Relaxed surfaces of Ca6ZrO8 (Fm-3m)

Miller indices refer to the conventional cell with roughly a = 9.6 Å. A slab's termination, or an adsorbate's site, needn't be the most stable one. Unless it was free, the lattice is the bulk crystal's, which may come from another functional.

A (100) slab (18 Ca, 24 O and 3 Zr atoms), relaxed in r2SCAN with the first 15 atoms held:
45
Lattice="6.7469 0 0 0 6.7469 0 0 0 27.2194" pbc="T T F"
O 3.373 3.373 12.281
O 3.373 0 12.553
Ca 1.687 1.687 12.553
Ca 5.06 1.687 12.553
O 0 3.373 12.553
Ca 1.687 5.06 12.553
Ca 5.06 5.06 12.553
O 0 0 12.826
Zr 0 0 14.939
Ca 3.373 0 14.939
O 1.494 1.494 14.939
O 5.253 1.494 14.939
Ca 0 3.373 14.939
O 1.494 5.253 14.939
O 5.253 5.253 14.939
O 0 0 7.565
O 3.373 0 7.878
Ca 1.629 1.629 7.85
Ca 5.117 1.629 7.85
O 0 3.373 7.878
Ca 1.629 5.117 7.85
Ca 5.117 5.117 7.85
O 3.373 3.373 8.008
Zr 3.373 3.373 10.148
Ca 3.373 0 10.183
O 1.882 1.882 10.169
O 4.865 1.882 10.169
Ca 0 3.373 10.183
O 1.882 4.865 10.169
O 4.865 4.865 10.169
O 0 0 17.048
Ca 1.667 1.667 17.335
Ca 5.079 1.667 17.335
Ca 1.667 5.079 17.335
Ca 5.079 5.079 17.335
O 3.373 0 17.354
O 0 3.373 17.354
O 3.373 3.373 17.541
Zr 3.373 3.373 19.539
O 1.911 1.911 19.653
O 4.836 1.911 19.653
O 1.911 4.836 19.653
O 4.836 4.836 19.653
Ca 3.373 0 19.76
Ca 0 3.373 19.76

A (111) slab (24 Ca, 32 O and 4 Zr atoms), relaxed in r2SCAN:
60
Lattice="6.7469 0 0 0 11.686 0 0 0 26.0377" pbc="T T F"
Ca 5.161 4.785 7.828
Ca 3.206 7.811 7.781
Ca 5.09 10.971 7.786
O 4.79 8.967 8.745
O 3.553 5.956 8.788
O 6.605 11.612 9.026
O 5.178 3.125 9.111
O 6.642 5.679 9.087
O 1.869 8.727 9.101
O 3.491 11.529 9.081
O 1.592 3.065 9.214
Ca 1.66 0.977 9.977
Zr 0.089 3.855 10.245
Ca 0.038 9.723 10.216
Ca 5.099 1.051 10.344
Ca 3.351 3.905 10.322
Ca 1.651 6.742 10.29
Zr 3.338 9.795 10.268
Ca 5.071 6.778 10.39
O 1.869 10.589 11.414
O 6.737 2.191 11.489
O 1.491 4.802 11.52
O 5.258 4.799 11.538
O 3.405 8.034 11.453
O 4.858 10.534 11.463
O 3.383 1.96 11.657
O 0.007 7.791 11.655
Ca 3.348 0.047 12.979
Ca 1.669 2.848 13.002
Ca 5.043 2.995 13.036
Ca 1.7 8.732 13.017
Ca 5.074 8.797 13.021
Ca 6.721 5.796 13.059
O 0.01 3.883 14.381
O 3.38 9.738 14.383
O 1.885 1.044 14.499
O 4.865 1.041 14.517
O 3.364 3.652 14.549
O 5.243 6.94 14.624
O 1.485 6.995 14.575
O 0.032 9.495 14.585
Ca 1.697 10.752 15.648
Ca 6.725 1.938 15.716
Ca 1.726 4.792 15.694
Ca 5.024 10.787 15.748
Zr 3.463 1.988 15.793
Zr 6.712 7.735 15.77
Ca 3.412 7.806 15.822
Ca 5.033 4.866 16.06
O 4.966 2.778 16.823
O 1.805 2.718 16.927
O 5.242 8.802 16.937
O 3.269 0.164 16.951
O 3.232 5.917 17.011
O 0.118 6 16.957
O 0.18 11.573 17.25
O 1.417 8.562 17.293
Ca 1.787 1.058 18.21
Ca 1.717 6.558 18.251
Ca 6.58 9.718 18.257

A (210) slab (30 Ca, 40 O and 5 Zr atoms), relaxed in r2SCAN with the first 30 atoms held:
75
Lattice="9.5416 0 0 -4.7708 10.6678 0 0 0 24.9866" pbc="T T F"
O 4.771 3.322 10.589
Ca 2.385 3.2 10.832
Ca 7.156 3.2 10.832
O -2.113 8.534 10.832
Zr 0 8.534 10.832
O 2.113 8.534 10.832
O 0 3.079 11.076
O 0 10.424 11.777
Ca 2.385 0 11.899
Ca 7.156 0 11.899
O -2.385 5.334 11.899
Ca 0 5.334 11.899
O 2.385 5.334 11.899
Ca 4.771 5.334 11.899
O 0 0.244 12.021
O 0 7.589 12.722
Zr 0 2.134 12.966
O 2.113 2.134 12.966
O 7.429 2.134 12.966
Ca -2.385 7.467 12.966
Ca 2.385 7.467 12.966
O 4.771 7.346 13.209
O 0 4.023 13.911
Ca 2.385 4.267 14.033
Ca 7.156 4.267 14.033
O -2.385 9.601 14.033
Ca 0 9.601 14.033
O 2.385 9.601 14.033
Ca 4.771 9.601 14.033
O 4.771 4.511 14.154
O 0 2.14 7.678
Ca 2.138 2.43 7.676
O 4.771 2.436 7.7
Ca 7.404 2.43 7.676
O -2.352 7.619 7.729
Ca 0 7.573 7.704
O 2.352 7.619 7.729
Ca 4.771 7.657 7.694
O 4.771 9.616 8.609
Zr 4.771 4.14 8.792
O 2.701 4.234 8.787
O 6.841 4.234 8.787
Ca -2.509 9.546 8.811
Ca 2.509 9.546 8.811
O 0 9.491 8.911
O 4.771 6.141 9.423
Ca 4.771 1.018 9.629
Ca -2.374 6.361 9.617
Ca 2.374 6.361 9.617
Ca 0 1.035 9.653
O 2.403 1.108 9.662
O 7.138 1.108 9.662
O 0 6.668 9.828
O 0 1.17 14.89
Ca 2.333 1.094 15.237
Ca 7.208 1.094 15.237
O -2.645 6.428 15.221
O 2.645 6.428 15.221
Zr 4.771 6.411 15.216
O 4.771 0.937 15.442
Ca 4.771 3.26 16.042
O 4.771 8.341 15.952
O 2.397 3.253 16.064
O 7.145 3.253 16.064
Ca 0 3.161 16.161
Ca -2.485 8.6 16.157
Ca 2.485 8.6 16.157
O 0 8.75 16.178
O 4.771 5.303 16.971
Ca -2.187 5.199 17.136
Ca 2.187 5.199 17.136
Zr 0 10.459 17.068
O -1.991 10.536 17.214
O 1.991 10.536 17.214
O 0 4.949 17.409

A (311) slab (48 Ca, 64 O and 8 Zr atoms), relaxed in r2SCAN with the first 38 atoms held:
120
Lattice="11.686 0 0 3.8953 12.9194 0 0 0 26.5276" pbc="T T F"
O 10.823 0.26 11.579
O 12.771 6.72 11.579
O 11.686 3.523 11.825
O 13.634 9.983 11.825
O 4.98 0.059 11.907
O 6.065 3.658 11.907
O 6.928 6.519 11.907
O 8.013 10.117 11.907
Ca 0.974 1.468 12.545
Ca 6.817 1.468 12.545
Ca 1.948 4.698 12.545
Zr 7.791 4.698 12.545
Ca 2.922 7.928 12.545
Ca 8.765 7.928 12.545
Ca 3.895 11.158 12.545
Zr 9.738 11.158 12.545
O 8.653 2.877 13.182
O 9.516 5.738 13.182
O 10.601 9.337 13.182
O 11.464 12.198 13.182
O 3.895 5.872 13.264
O 5.843 12.332 13.264
O 2.81 2.676 13.51
O 4.758 9.136 13.51
Ca 3.895 0.587 13.983
Ca 4.869 3.817 13.983
Ca 10.712 3.817 13.983
Ca 5.843 7.047 13.983
Ca 6.817 10.277 13.983
Ca 12.66 10.277 13.983
O 6.928 4.958 14.456
O 8.876 11.418 14.456
O 5.843 1.762 14.702
O 7.791 8.221 14.702
O 11.908 1.896 14.784
O 12.771 4.757 14.784
O 13.856 8.356 14.784
O 14.719 11.217 14.784
O 2.22 2.856 7.768
O 3.144 6.237 7.894
O 5.009 12.447 7.893
Ca 2.953 0.935 8.214
Ca 3.899 4.042 8.217
Ca 8.983 0.761 8.349
Ca 10.996 7.309 8.332
Ca 5.017 7.218 8.422
Ca 6.024 10.595 8.42
O 5.151 1.971 8.675
O 6.964 8.473 8.663
O 10.711 1.751 9.071
O 5.894 5.305 9.097
O 11.863 5.537 9.072
O 12.71 8.316 9.107
O 7.815 11.703 9.096
O 13.777 11.886 9.107
Ca 12.563 3.255 9.363
Zr 3.97 12.891 9.548
Zr 2.042 6.438 9.552
Ca 5.718 0.069 9.72
Ca 6.69 3.238 9.716
Ca 14.438 9.745 9.691
Ca 7.725 6.492 9.753
Ca 8.676 9.703 9.756
O 9.75 7.643 10.231
O 1.705 0.997 10.325
O 7.807 1.158 10.261
O 2.823 4.686 10.329
O 3.697 7.6 10.302
O 4.719 11.003 10.3
O 8.637 4.461 10.606
O 10.573 10.888 10.616
Ca 9.79 2.333 11.13
Ca 4.824 5.548 11.138
Ca 10.776 5.554 11.128
Ca 6.787 12.092 11.135
Ca 11.698 8.768 11.159
Ca 12.681 12.074 11.16
Zr 1.948 2.936 15.388
Ca 7.77 2.929 15.447
Ca 2.837 6.138 15.356
Ca 8.772 6.119 15.438
Zr 3.867 9.404 15.36
Ca 9.765 9.431 15.443
Ca 4.819 12.695 15.357
Ca 10.69 12.647 15.452
O 2.744 1.105 16.061
O 3.624 4.027 16.061
O 9.733 4.12 16.122
O 4.752 7.591 16.111
O 5.606 10.421 16.114
O 11.706 10.553 16.119
O 8.716 0.884 16.38
O 10.622 7.378 16.381
Ca 6.96 8.473 16.781
Ca 10.681 2.083 16.964
Ca 11.635 5.276 16.979
Ca 12.593 8.538 17.001
Ca 13.575 11.763 16.978
Ca 4.919 2.039 17.112
O 1.051 3.213 17.346
O 2.111 6.459 17.531
O 3.162 9.61 17.469
O 4.052 12.826 17.527
O 6.105 0.155 17.578
O 6.949 2.946 17.577
O 7.949 6.663 17.592
O 8.786 9.436 17.588
Ca 3.791 7.583 18.07
Ca 4.804 10.961 18.076
Zr 7.896 1.144 18.226
Ca 1.919 1.316 18.213
Ca 2.826 4.305 18.209
Zr 9.798 7.61 18.219
Ca 8.607 4.42 18.328
Ca 10.555 10.939 18.341
O 9.4 2.347 18.77
O 10.374 5.792 18.761
O 11.283 8.822 18.77
O 12.373 12.215 18.773
O 3.565 2.451 18.855
